Relaxed structures from a DFT study of the fcc Rh(111) / 12.4 B atoms per nm² / fcc Rh(111) junction

They can include metastable forms and reference structures, such as a clean host or a free molecule. Learned potentials proposed many of the starting structures, and made any amorphous part.

The stack (B7Rh90), relaxed in r2SCAN under constraints:
97
Lattice="8.0623 0 0 -4.0312 6.9822 0 0 0 34" pbc="T T F"
Rh 0 1.552 6.5
Rh 2.687 1.552 6.5
Rh 5.375 1.552 6.5
Rh -1.344 3.879 6.5
Rh 1.344 3.879 6.5
Rh 4.031 3.879 6.5
Rh -2.687 6.206 6.5
Rh 0 6.206 6.5
Rh 2.687 6.206 6.5
Rh 1.344 0.776 8.694
Rh 4.031 0.776 8.694
Rh 6.719 0.776 8.694
Rh 0 3.103 8.694
Rh 2.687 3.103 8.694
Rh 5.375 3.103 8.694
Rh -1.344 5.431 8.694
Rh 1.344 5.431 8.694
Rh 4.031 5.431 8.694
Rh 5.381 0 10.847
Rh -1.342 2.33 10.864
Rh 1.344 2.327 10.866
Rh 4.031 2.326 10.864
Rh 0 4.655 10.863
Rh 2.689 4.654 10.872
Rh 5.373 4.654 10.86
Rh -4.028 6.981 10.868
Rh -1.344 6.98 10.858
Rh 5.377 1.548 13.045
Rh 0.013 6.214 13.029
Rh 2.685 1.547 13.05
Rh 0.003 1.553 13.055
Rh -1.34 3.885 13.054
Rh 1.341 3.88 13.053
Rh 4.028 3.875 13.052
Rh -2.683 6.21 13.06
Rh 2.691 6.208 13.055
Rh 1.319 0.75 15.331
Rh 4.042 0.79 15.316
Rh 6.687 0.797 15.324
Rh -0.043 3.102 15.324
Rh 2.654 3.079 15.326
Rh 5.382 3.068 15.311
Rh -1.348 5.441 15.301
Rh 1.33 5.433 15.337
Rh 4.043 5.427 15.343
B 2.672 1.463 16.765
B -0.034 1.553 16.765
B 3.987 3.763 16.765
B 1.264 3.855 16.765
B -2.508 4.629 16.765
B -0.047 6.256 16.765
B 2.704 6.26 16.765
Rh 1.318 0.75 18.199
Rh 4.042 0.79 18.213
Rh 6.687 0.797 18.206
Rh -0.043 3.102 18.205
Rh 2.654 3.079 18.204
Rh 5.382 3.068 18.219
Rh -1.348 5.441 18.228
Rh 1.33 5.433 18.193
Rh 4.043 5.427 18.187
Rh 2.685 1.547 20.479
Rh 5.376 1.548 20.485
Rh 0.003 1.554 20.475
Rh -1.34 3.886 20.476
Rh 1.341 3.881 20.477
Rh 4.028 3.875 20.478
Rh -2.683 6.21 20.47
Rh 0.013 6.214 20.501
Rh 2.691 6.208 20.475
Rh 0.003 -0.001 22.662
Rh 5.381 0.001 22.682
Rh -1.342 2.33 22.666
Rh 1.344 2.327 22.664
Rh 4.031 2.326 22.666
Rh 0 4.655 22.667
Rh 2.689 4.654 22.658
Rh 5.373 4.655 22.669
Rh -1.344 6.98 22.671
Rh 1.344 0.776 24.835
Rh 4.031 0.776 24.835
Rh 6.719 0.776 24.835
Rh 0 3.103 24.835
Rh 2.687 3.103 24.835
Rh 5.375 3.103 24.835
Rh -1.344 5.431 24.835
Rh 1.344 5.431 24.835
Rh 4.031 5.431 24.835
Rh 0 1.552 27.029
Rh 2.687 1.552 27.029
Rh 5.375 1.552 27.029
Rh -1.344 3.879 27.029
Rh 1.344 3.879 27.029
Rh 4.031 3.879 27.029
Rh -2.687 6.206 27.029
Rh 0 6.206 27.029
Rh 2.687 6.206 27.029

The stack (B7Rh90), relaxed in r2SCAN under constraints:
97
Lattice="8.0623 0 0 -4.0312 6.9822 0 0 0 34" pbc="T T F"
Rh 0 1.552 6.5
Rh 2.687 1.552 6.5
Rh 5.375 1.552 6.5
Rh -1.344 3.879 6.5
Rh 1.344 3.879 6.5
Rh 4.031 3.879 6.5
Rh -2.687 6.206 6.5
Rh 0 6.206 6.5
Rh 2.687 6.206 6.5
Rh 1.344 0.776 8.694
Rh 4.031 0.776 8.694
Rh 6.719 0.776 8.694
Rh 0 3.103 8.694
Rh 2.687 3.103 8.694
Rh 5.375 3.103 8.694
Rh -1.344 5.431 8.694
Rh 1.344 5.431 8.694
Rh 4.031 5.431 8.694
Rh 0.004 4.65 10.85
Rh 5.371 4.65 10.85
Rh -1.344 6.981 10.847
Rh 0 0.001 10.866
Rh 5.375 0.001 10.866
Rh 1.346 2.325 10.872
Rh 4.029 2.325 10.872
Rh 6.719 2.323 10.866
Rh 2.687 4.655 10.875
Rh -1.344 3.89 13.028
Rh -2.68 6.195 13.033
Rh -0.007 6.195 13.033
Rh 0 1.548 13.068
Rh 2.687 1.532 13.053
Rh 5.375 1.548 13.068
Rh 1.334 3.885 13.056
Rh 4.041 3.885 13.056
Rh 2.688 6.218 13.06
Rh 1.33 0.797 15.323
Rh 4.045 0.797 15.323
Rh 6.719 0.845 15.308
Rh -0.001 3.095 15.328
Rh 2.687 3.092 15.336
Rh 5.376 3.095 15.328
Rh -1.344 5.436 15.335
Rh 1.344 5.456 15.33
Rh 4.031 5.456 15.33
B 1.281 2.297 16.77
B 4.094 2.297 16.77
B -1.344 3.821 16.77
B 2.687 4.584 16.77
B -2.688 6.26 16.77
B 0 6.26 16.77
B 2.687 6.414 16.77
Rh 1.33 0.797 18.216
Rh 4.045 0.797 18.216
Rh 6.719 0.845 18.231
Rh -0.001 3.095 18.211
Rh 2.687 3.092 18.203
Rh 5.376 3.095 18.211
Rh -1.344 5.436 18.204
Rh 1.344 5.456 18.209
Rh 4.031 5.456 18.209
Rh -0.001 1.548 20.471
Rh 2.687 1.532 20.486
Rh 5.375 1.548 20.471
Rh -1.344 3.89 20.511
Rh 1.334 3.885 20.483
Rh 4.041 3.885 20.483
Rh -2.68 6.195 20.506
Rh -0.007 6.195 20.506
Rh 2.687 6.218 20.479
Rh 0 0.001 22.673
Rh 5.375 0.001 22.673
Rh 1.346 2.325 22.667
Rh 4.029 2.325 22.667
Rh 6.719 2.323 22.673
Rh 0.004 4.65 22.689
Rh 2.687 4.655 22.663
Rh 5.371 4.65 22.689
Rh -1.344 6.981 22.692
Rh 1.344 0.776 24.844
Rh 4.031 0.776 24.844
Rh 6.719 0.776 24.844
Rh 0 3.103 24.844
Rh 2.687 3.103 24.844
Rh 5.375 3.103 24.844
Rh -1.344 5.431 24.844
Rh 1.344 5.431 24.844
Rh 4.031 5.431 24.844
Rh 0 1.552 27.039
Rh 2.687 1.552 27.039
Rh 5.375 1.552 27.039
Rh -1.344 3.879 27.039
Rh 1.344 3.879 27.039
Rh 4.031 3.879 27.039
Rh -2.687 6.206 27.039
Rh 0 6.206 27.039
Rh 2.687 6.206 27.039

The stack (B7Rh90), relaxed in r2SCAN under constraints:
97
Lattice="8.0623 0 0 -4.0312 6.9822 0 0 0 34" pbc="T T F"
Rh 0 1.552 6.5
Rh 2.687 1.552 6.5
Rh 5.375 1.552 6.5
Rh -1.344 3.879 6.5
Rh 1.344 3.879 6.5
Rh 4.031 3.879 6.5
Rh -2.687 6.206 6.5
Rh 0 6.206 6.5
Rh 2.687 6.206 6.5
Rh 1.344 0.776 8.694
Rh 4.031 0.776 8.694
Rh 6.719 0.776 8.694
Rh 0 3.103 8.694
Rh 2.687 3.103 8.694
Rh 5.375 3.103 8.694
Rh -1.344 5.431 8.694
Rh 1.344 5.431 8.694
Rh 4.031 5.431 8.694
Rh 2.695 0.001 10.847
Rh 1.345 2.328 10.848
Rh 5.379 0 10.87
Rh 4.034 2.329 10.867
Rh 6.717 2.327 10.866
Rh -0.001 4.656 10.873
Rh 2.687 4.655 10.87
Rh 5.373 4.654 10.857
Rh 4.031 6.98 10.864
Rh 0.01 1.554 13.037
Rh 2.679 1.555 13.031
Rh 1.338 3.868 13.041
Rh -2.673 6.215 13.029
Rh 5.379 1.56 13.072
Rh -1.353 3.88 13.057
Rh 4.041 3.883 13.064
Rh -0.006 6.21 13.06
Rh 2.698 6.21 13.064
Rh 1.335 0.754 15.335
Rh 4.039 0.766 15.324
Rh 6.687 0.765 15.328
Rh -0.054 3.083 15.328
Rh 2.696 3.092 15.331
Rh 5.333 3.079 15.329
Rh -1.342 5.417 15.319
Rh 1.324 5.434 15.336
Rh 4.044 5.413 15.304
B 5.355 0.035 16.767
B -0.055 1.5 16.767
B 2.735 1.529 16.767
B 1.24 3.828 16.767
B -1.48 3.879 16.767
B 2.819 4.713 16.767
B -2.668 6.138 16.767
Rh 1.335 0.755 18.2
Rh 4.039 0.766 18.211
Rh 6.687 0.765 18.207
Rh -0.054 3.083 18.207
Rh 2.696 3.092 18.204
Rh 5.333 3.079 18.206
Rh -1.342 5.417 18.215
Rh 1.324 5.434 18.199
Rh 4.044 5.413 18.231
Rh 0.01 1.554 20.497
Rh 2.679 1.555 20.503
Rh 5.379 1.56 20.463
Rh -1.353 3.88 20.478
Rh 1.338 3.868 20.494
Rh 4.041 3.883 20.471
Rh -2.673 6.215 20.506
Rh -0.006 6.21 20.475
Rh 2.698 6.21 20.471
Rh 2.695 0.001 22.687
Rh 5.379 0 22.664
Rh 1.345 2.328 22.687
Rh 4.034 2.329 22.668
Rh 6.717 2.327 22.669
Rh -0.001 4.656 22.661
Rh 2.687 4.656 22.665
Rh 5.373 4.655 22.678
Rh 4.031 6.98 22.671
Rh 1.344 0.776 24.84
Rh 4.031 0.776 24.84
Rh 6.719 0.776 24.84
Rh 0 3.103 24.84
Rh 2.687 3.103 24.84
Rh 5.375 3.103 24.84
Rh -1.344 5.431 24.84
Rh 1.344 5.431 24.84
Rh 4.031 5.431 24.84
Rh 0 1.552 27.034
Rh 2.687 1.552 27.034
Rh 5.375 1.552 27.034
Rh -1.344 3.879 27.034
Rh 1.344 3.879 27.034
Rh 4.031 3.879 27.034
Rh -2.687 6.206 27.034
Rh 0 6.206 27.034
Rh 2.687 6.206 27.034

The stack (B7Rh89), relaxed in r2SCAN under constraints:
96
Lattice="8.0623 0 0 -4.0312 6.9822 0 0 0 34" pbc="T T F"
Rh 0 1.552 6.5
Rh 2.687 1.552 6.5
Rh 5.375 1.552 6.5
Rh -1.344 3.879 6.5
Rh 1.344 3.879 6.5
Rh 4.031 3.879 6.5
Rh -2.687 6.206 6.5
Rh 0 6.206 6.5
Rh 2.687 6.206 6.5
Rh 1.344 0.776 8.694
Rh 4.031 0.776 8.694
Rh 6.719 0.776 8.694
Rh 0 3.103 8.694
Rh 2.687 3.103 8.694
Rh 5.375 3.103 8.694
Rh -1.344 5.431 8.694
Rh 1.344 5.431 8.694
Rh 4.031 5.431 8.694
Rh 2.698 0.007 10.857
Rh 5.364 0.007 10.857
Rh 1.348 2.319 10.851
Rh 4.031 2.323 10.877
Rh 6.714 2.319 10.851
Rh 0 4.66 10.852
Rh 2.691 4.658 10.868
Rh 5.372 4.658 10.868
Rh 4.031 6.977 10.864
Rh 0 1.565 13.029
Rh -1.33 3.854 13.033
Rh 1.33 3.854 13.032
Rh 2.677 1.553 13.068
Rh 5.385 1.553 13.069
Rh 4.031 3.882 13.094
Rh -2.691 6.171 13.081
Rh 0 6.184 13.066
Rh 2.691 6.171 13.081
B 4.031 5.962 14.716
Rh 1.319 0.709 15.335
Rh 6.743 0.709 15.335
Rh 4.031 0.763 15.326
Rh 0 3.091 15.331
Rh 2.719 3.127 15.313
Rh 5.343 3.127 15.313
Rh -1.384 5.417 15.321
Rh 1.384 5.417 15.321
Rh 4.031 5.399 16.646
B 4.031 2.373 16.735
B -1.404 3.898 16.747
B 1.404 3.898 16.747
B -1.379 6.936 16.744
B 1.379 6.936 16.744
B 0 1.499 16.766
Rh 4.031 0.764 18.144
Rh 1.326 0.71 18.173
Rh 6.736 0.71 18.173
Rh 0 3.096 18.164
Rh 2.72 3.126 18.165
Rh 5.342 3.126 18.165
Rh -1.399 5.426 18.171
Rh 1.399 5.426 18.171
Rh 0 1.545 20.436
Rh 2.674 1.547 20.39
Rh 5.388 1.547 20.39
Rh -1.338 3.863 20.436
Rh 1.338 3.863 20.436
Rh 4.031 3.897 20.373
Rh -2.716 6.176 20.377
Rh 0 6.18 20.391
Rh 2.716 6.176 20.377
Rh 1.35 2.31 22.607
Rh 4.031 2.316 22.581
Rh 6.713 2.31 22.607
Rh 0 4.648 22.607
Rh 2.692 4.643 22.594
Rh 5.37 4.643 22.594
Rh -1.345 6.968 22.581
Rh 1.345 6.968 22.581
Rh 4.031 6.964 22.593
Rh 1.344 0.763 24.762
Rh 4.031 0.763 24.762
Rh 6.719 0.763 24.762
Rh 0 3.09 24.762
Rh 2.687 3.09 24.762
Rh 5.375 3.09 24.762
Rh -1.344 5.417 24.762
Rh 1.344 5.417 24.762
Rh 4.031 5.417 24.762
Rh 0 1.538 26.956
Rh 2.687 1.538 26.956
Rh 5.375 1.538 26.956
Rh -1.344 3.866 26.956
Rh 1.344 3.866 26.956
Rh 4.031 3.866 26.956
Rh -2.687 6.193 26.956
Rh 0 6.193 26.956
Rh 2.687 6.193 26.956

The stack (B7Rh88), relaxed in r2SCAN under constraints:
95
Lattice="8.0623 0 0 -4.0312 6.9822 0 0 0 34" pbc="T T F"
Rh 0 1.552 6.5
Rh 2.687 1.552 6.5
Rh 5.375 1.552 6.5
Rh -1.344 3.879 6.5
Rh 1.344 3.879 6.5
Rh 4.031 3.879 6.5
Rh -2.687 6.206 6.5
Rh 0 6.206 6.5
Rh 2.687 6.206 6.5
Rh 1.344 0.776 8.694
Rh 4.031 0.776 8.694
Rh 6.719 0.776 8.694
Rh 0 3.103 8.694
Rh 2.687 3.103 8.694
Rh 5.375 3.103 8.694
Rh -1.344 5.431 8.694
Rh 1.344 5.431 8.694
Rh 4.031 5.431 8.694
Rh 6.707 2.323 10.85
Rh -1.335 6.979 10.849
Rh 5.37 0 10.864
Rh 1.347 2.329 10.852
Rh 4.035 2.329 10.863
Rh 5.374 4.649 10.859
Rh 0.006 4.661 10.852
Rh 2.694 4.658 10.865
Rh 4.023 6.981 10.853
Rh -0.008 1.552 13.035
Rh -1.284 3.862 13.024
Rh -2.686 6.243 13.006
Rh 5.349 1.531 13.112
Rh 2.681 1.555 13.059
Rh 1.343 3.869 13.056
Rh 4.029 3.864 13.07
Rh 0 6.188 13.09
Rh 2.662 6.216 13.089
Rh -2.607 4.672 15.167
Rh 2.644 0.032 15.267
Rh 1.347 2.264 15.323
Rh 6.652 2.339 15.295
Rh 2.748 4.676 15.314
Rh 4.01 6.946 15.291
Rh 5.359 0.003 15.389
Rh 4.015 2.306 15.404
Rh 0.042 4.582 15.379
B -0.195 1.478 16.708
B 4.32 5.302 16.748
B -0.211 6.144 16.687
B 5.261 3.392 16.764
B 1.687 3.7 16.761
Rh -1.821 5.297 17.811
Rh 3.757 0.864 17.862
Rh 3.528 3.716 17.851
Rh 6.364 2.254 18.023
Rh 1.145 5.316 17.977
Rh 3.75 6.788 18.019
Rh 1.123 2.228 18.099
B 5.696 0.334 18.643
B 1.869 0.242 18.7
Rh -0.345 6.127 20.193
Rh -0.325 1.51 20.322
Rh 2.367 1.527 20.312
Rh 5.058 1.535 20.28
Rh -1.671 3.821 20.254
Rh 1.006 3.828 20.283
Rh 3.689 3.81 20.346
Rh -3.035 6.119 20.29
Rh 2.364 6.135 20.275
Rh 1.025 2.263 22.496
Rh 3.708 2.261 22.51
Rh 6.388 2.265 22.484
Rh -0.329 4.602 22.456
Rh 2.354 4.585 22.498
Rh 5.062 4.584 22.492
Rh -1.662 6.914 22.489
Rh 1.008 6.915 22.48
Rh 3.707 6.916 22.486
Rh 1.019 0.712 24.653
Rh 3.706 0.712 24.653
Rh 6.394 0.712 24.653
Rh -0.325 3.039 24.653
Rh 2.363 3.039 24.653
Rh 5.05 3.039 24.653
Rh -1.668 5.367 24.653
Rh 1.019 5.367 24.653
Rh 3.706 5.367 24.653
Rh -0.325 1.488 26.847
Rh 2.363 1.488 26.847
Rh 5.05 1.488 26.847
Rh -1.668 3.815 26.847
Rh 1.019 3.815 26.847
Rh 3.706 3.815 26.847
Rh -3.012 6.142 26.847
Rh -0.325 6.142 26.847
Rh 2.363 6.142 26.847

One of the parted halves (B7Rh54), relaxed in r2SCAN with the first 18 atoms held:
61
Lattice="8.0623 0 0 -4.0312 6.9822 0 0 0 34" pbc="T T F"
Rh 1.344 0.776 24.828
Rh 4.031 0.776 24.828
Rh 6.719 0.776 24.828
Rh 0 3.103 24.828
Rh 2.688 3.103 24.828
Rh 5.375 3.103 24.828
Rh -1.344 5.431 24.828
Rh 1.344 5.431 24.828
Rh 4.031 5.431 24.828
Rh 0 1.552 27.022
Rh 2.688 1.552 27.022
Rh 5.375 1.552 27.022
Rh -1.344 3.879 27.022
Rh 1.344 3.879 27.022
Rh 4.031 3.879 27.022
Rh -2.687 6.206 27.022
Rh 0 6.206 27.022
Rh 2.688 6.206 27.022
Rh 1.35 0.775 15.302
Rh 6.714 0.775 15.301
Rh 0.001 3.092 15.329
Rh -1.349 5.431 15.328
Rh 1.351 5.431 15.329
Rh 4.032 5.428 15.298
Rh 4.032 0.779 15.38
Rh 2.691 3.103 15.378
Rh 5.373 3.103 15.378
B 0 1.489 16.713
B 4.032 2.328 16.745
B -1.368 3.858 16.744
B 1.369 3.857 16.744
B -2.73 6.227 16.714
B 0.001 6.233 16.742
B 2.732 6.228 16.714
Rh 1.359 0.778 18.19
Rh 4.032 0.788 18.225
Rh 6.705 0.778 18.191
Rh 0.001 3.087 18.216
Rh 2.703 3.089 18.226
Rh 5.361 3.09 18.227
Rh -1.351 5.43 18.216
Rh 1.353 5.43 18.216
Rh 4.032 5.41 18.189
Rh 0 1.544 20.463
Rh 2.685 1.551 20.462
Rh 5.377 1.551 20.463
Rh -1.335 3.885 20.497
Rh 1.335 3.885 20.496
Rh 4.031 3.884 20.463
Rh -2.695 6.212 20.462
Rh 0 6.197 20.495
Rh 2.695 6.212 20.462
Rh 2.686 0.002 22.654
Rh 5.377 0.002 22.654
Rh 1.345 2.323 22.654
Rh 4.031 2.327 22.659
Rh 6.718 2.323 22.654
Rh 0 4.654 22.675
Rh 2.691 4.655 22.654
Rh 5.372 4.655 22.654
Rh -4.031 6.981 22.658

One of the parted halves (BRh36), relaxed in r2SCAN with the first 18 atoms held:
37
Lattice="8.0623 0 0 -4.0312 6.9822 0 0 0 34" pbc="T T F"
Rh 1.344 0.776 24.828
Rh 4.031 0.776 24.828
Rh 6.719 0.776 24.828
Rh 0 3.103 24.828
Rh 2.688 3.103 24.828
Rh 5.375 3.103 24.828
Rh -1.344 5.431 24.828
Rh 1.344 5.431 24.828
Rh 4.031 5.431 24.828
Rh 0 1.552 27.022
Rh 2.688 1.552 27.022
Rh 5.375 1.552 27.022
Rh -1.344 3.879 27.022
Rh 1.344 3.879 27.022
Rh 4.031 3.879 27.022
Rh -2.687 6.206 27.022
Rh 0 6.206 27.022
Rh 2.688 6.206 27.022
B 4.034 2.332 19.396
Rh 2.608 1.508 20.458
Rh 5.458 1.508 20.458
Rh 0.001 1.568 20.501
Rh -1.32 3.893 20.516
Rh 1.328 3.893 20.517
Rh 4.035 3.979 20.455
Rh -2.674 6.204 20.499
Rh 0.003 6.186 20.516
Rh 2.682 6.205 20.501
Rh 0.001 0.002 22.673
Rh 2.697 0.005 22.678
Rh 5.37 0.005 22.677
Rh 1.352 2.333 22.679
Rh 4.033 2.33 22.671
Rh 6.714 2.333 22.678
Rh 2.689 4.649 22.678
Rh 5.377 4.649 22.678
Rh 0.002 4.655 22.674

One of the parted halves (B7Rh54), relaxed in r2SCAN with the first 18 atoms held:
61
Lattice="8.0623 0 0 -4.0312 6.9822 0 0 0 34" pbc="T T F"
Rh 0 1.552 6.5
Rh 2.687 1.552 6.5
Rh 5.375 1.552 6.5
Rh -1.344 3.879 6.5
Rh 1.344 3.879 6.5
Rh 4.031 3.879 6.5
Rh -2.687 6.206 6.5
Rh 0 6.206 6.5
Rh 2.687 6.206 6.5
Rh 1.344 0.776 8.694
Rh 4.031 0.776 8.694
Rh 6.719 0.776 8.694
Rh 0 3.103 8.694
Rh 2.687 3.103 8.694
Rh 5.375 3.103 8.694
Rh -1.344 5.431 8.694
Rh 1.344 5.431 8.694
Rh 4.031 5.431 8.694
Rh 0 4.653 10.848
Rh 2.686 0.002 10.868
Rh 5.377 0.001 10.868
Rh 1.345 2.323 10.868
Rh 4.032 2.327 10.862
Rh 6.718 2.323 10.868
Rh 2.691 4.654 10.868
Rh 5.372 4.654 10.867
Rh -4.031 6.98 10.864
Rh -1.335 3.884 13.026
Rh 1.336 3.884 13.026
Rh 0 6.196 13.027
Rh 0.001 1.542 13.058
Rh 2.685 1.55 13.059
Rh 5.378 1.55 13.058
Rh 4.032 3.884 13.059
Rh -2.695 6.211 13.06
Rh 2.696 6.211 13.06
Rh 1.358 0.776 15.331
Rh 4.031 0.785 15.297
Rh 6.704 0.776 15.33
Rh 0.001 3.085 15.306
Rh 2.702 3.087 15.295
Rh 5.36 3.087 15.295
Rh -1.351 5.427 15.306
Rh 1.351 5.426 15.306
Rh 4.032 5.408 15.332
B -0.001 1.486 16.809
B 4.031 2.326 16.777
B -1.369 3.855 16.778
B 1.368 3.854 16.779
B -2.73 6.226 16.808
B 0 6.23 16.781
B 2.73 6.225 16.808
Rh 4.031 0.775 18.142
Rh 2.69 3.1 18.144
Rh 5.372 3.1 18.143
Rh 1.348 0.772 18.222
Rh 6.713 0.772 18.221
Rh -0.001 3.089 18.193
Rh -1.35 5.428 18.194
Rh 1.35 5.429 18.194
Rh 4.031 5.426 18.223

One of the parted halves (Rh36), relaxed in r2SCAN with the first 18 atoms held:
36
Lattice="8.0623 0 0 -4.0312 6.9822 0 0 0 34" pbc="T T F"
Rh 1.344 0.776 24.828
Rh 4.031 0.776 24.828
Rh 6.719 0.776 24.828
Rh 0 3.103 24.828
Rh 2.688 3.103 24.828
Rh 5.375 3.103 24.828
Rh -1.344 5.431 24.828
Rh 1.344 5.431 24.828
Rh 4.031 5.431 24.828
Rh 0 1.552 27.022
Rh 2.688 1.552 27.022
Rh 5.375 1.552 27.022
Rh -1.344 3.879 27.022
Rh 1.344 3.879 27.022
Rh 4.031 3.879 27.022
Rh -2.687 6.206 27.022
Rh 0 6.206 27.022
Rh 2.688 6.206 27.022
Rh 0 1.552 20.516
Rh 2.687 1.552 20.516
Rh 5.375 1.552 20.517
Rh -1.344 3.88 20.516
Rh 1.344 3.88 20.516
Rh 4.031 3.88 20.516
Rh -2.688 6.207 20.516
Rh 0 6.207 20.516
Rh 2.687 6.207 20.517
Rh 0 -0.001 22.679
Rh 2.687 -0.001 22.678
Rh 5.375 -0.001 22.678
Rh -1.344 2.327 22.678
Rh 1.343 2.327 22.678
Rh 4.031 2.327 22.678
Rh -2.688 4.654 22.678
Rh 0 4.654 22.678
Rh 2.687 4.654 22.678

One of the parted halves (B6Rh54), relaxed in r2SCAN with the first 18 atoms held:
60
Lattice="8.0623 0 0 -4.0312 6.9822 0 0 0 34" pbc="T T F"
Rh 0 1.552 6.5
Rh 2.687 1.552 6.5
Rh 5.375 1.552 6.5
Rh -1.344 3.879 6.5
Rh 1.344 3.879 6.5
Rh 4.031 3.879 6.5
Rh -2.687 6.206 6.5
Rh 0 6.206 6.5
Rh 2.687 6.206 6.5
Rh 1.344 0.776 8.694
Rh 4.031 0.776 8.694
Rh 6.719 0.776 8.694
Rh 0 3.103 8.694
Rh 2.687 3.103 8.694
Rh 5.375 3.103 8.694
Rh -1.344 5.431 8.694
Rh 1.344 5.431 8.694
Rh 4.031 5.431 8.694
Rh 0.001 4.654 10.848
Rh 2.686 0.002 10.868
Rh 5.378 0.002 10.868
Rh -1.341 2.325 10.867
Rh 1.342 2.325 10.867
Rh 4.032 2.328 10.863
Rh -2.688 4.655 10.868
Rh 2.69 4.655 10.868
Rh -4.031 6.981 10.868
Rh -1.337 3.887 13.033
Rh 1.34 3.888 13.033
Rh 0.001 6.198 13.036
Rh 0.001 1.544 13.052
Rh 2.689 1.551 13.062
Rh 5.376 1.551 13.062
Rh 4.032 3.884 13.059
Rh -2.691 6.206 13.067
Rh 2.694 6.206 13.067
Rh 1.37 0.777 15.321
Rh 4.032 0.751 15.274
Rh 6.695 0.776 15.32
Rh 0.001 3.087 15.288
Rh 2.703 3.093 15.281
Rh 5.361 3.093 15.281
Rh -1.319 5.449 15.302
Rh 1.322 5.448 15.302
Rh 4.033 5.409 15.324
B 4.033 2.302 16.72
B -1.366 3.881 16.744
B 1.366 3.88 16.744
B 0 1.479 16.783
B -2.687 6.207 16.77
B 2.689 6.206 16.77
Rh 4.033 0.698 17.95
Rh 0.001 3.076 18.148
Rh 2.697 3.073 18.096
Rh 5.367 3.073 18.096
Rh -1.329 5.42 18.115
Rh 1.331 5.419 18.115
Rh 1.371 0.756 18.168
Rh 6.693 0.756 18.168
Rh 4.032 5.403 18.172

One of the parted halves (BRh36), relaxed in r2SCAN with the first 18 atoms held:
37
Lattice="8.0623 0 0 -4.0312 6.9822 0 0 0 34" pbc="T T F"
Rh 1.344 0.776 24.828
Rh 4.031 0.776 24.828
Rh 6.719 0.776 24.828
Rh 0 3.103 24.828
Rh 2.688 3.103 24.828
Rh 5.375 3.103 24.828
Rh -1.344 5.431 24.828
Rh 1.344 5.431 24.828
Rh 4.031 5.431 24.828
Rh 0 1.552 27.022
Rh 2.688 1.552 27.022
Rh 5.375 1.552 27.022
Rh -1.344 3.879 27.022
Rh 1.344 3.879 27.022
Rh 4.031 3.879 27.022
Rh -2.687 6.206 27.022
Rh 0 6.206 27.022
Rh 2.688 6.206 27.022
B -2.688 4.659 19.394
Rh -0.01 1.549 20.5
Rh 2.694 1.549 20.5
Rh 5.374 1.528 20.517
Rh -1.265 3.835 20.456
Rh 3.949 3.834 20.457
Rh 1.342 3.891 20.5
Rh 0.019 6.219 20.517
Rh 2.666 6.219 20.518
Rh -2.688 6.304 20.454
Rh 5.374 -0.001 22.674
Rh 1.343 2.327 22.675
Rh 4.037 2.33 22.678
Rh 6.711 2.33 22.678
Rh -2.688 4.655 22.673
Rh -0.006 4.658 22.679
Rh 2.692 4.658 22.679
Rh -1.344 6.975 22.679
Rh 4.03 6.975 22.679

One of the parted halves (Rh36, net moment 0.5 μB), relaxed in r2SCAN with the first 18 atoms held:
36
Lattice="8.0623 0 0 -4.0312 6.9822 0 0 0 34" pbc="T T F"
Rh 1.344 0.776 24.828
Rh 4.031 0.776 24.828
Rh 6.719 0.776 24.828
Rh 0 3.103 24.828
Rh 2.688 3.103 24.828
Rh 5.375 3.103 24.828
Rh -1.344 5.431 24.828
Rh 1.344 5.431 24.828
Rh 4.031 5.431 24.828
Rh 0 1.552 27.022
Rh 2.688 1.552 27.022
Rh 5.375 1.552 27.022
Rh -1.344 3.879 27.022
Rh 1.344 3.879 27.022
Rh 4.031 3.879 27.022
Rh -2.687 6.206 27.022
Rh 0 6.206 27.022
Rh 2.688 6.206 27.022
Rh 0 1.551 20.502
Rh 2.687 1.551 20.502
Rh 5.375 1.551 20.502
Rh -1.344 3.878 20.501
Rh 1.344 3.878 20.502
Rh 4.031 3.879 20.502
Rh -2.687 6.206 20.502
Rh 0 6.206 20.501
Rh 2.687 6.206 20.502
Rh 0 0.001 22.666
Rh 2.688 0.001 22.666
Rh 5.375 0.001 22.666
Rh -1.344 2.328 22.666
Rh 1.344 2.328 22.666
Rh 4.031 2.328 22.666
Rh -2.687 4.655 22.666
Rh 0 4.656 22.666
Rh 2.688 4.655 22.666
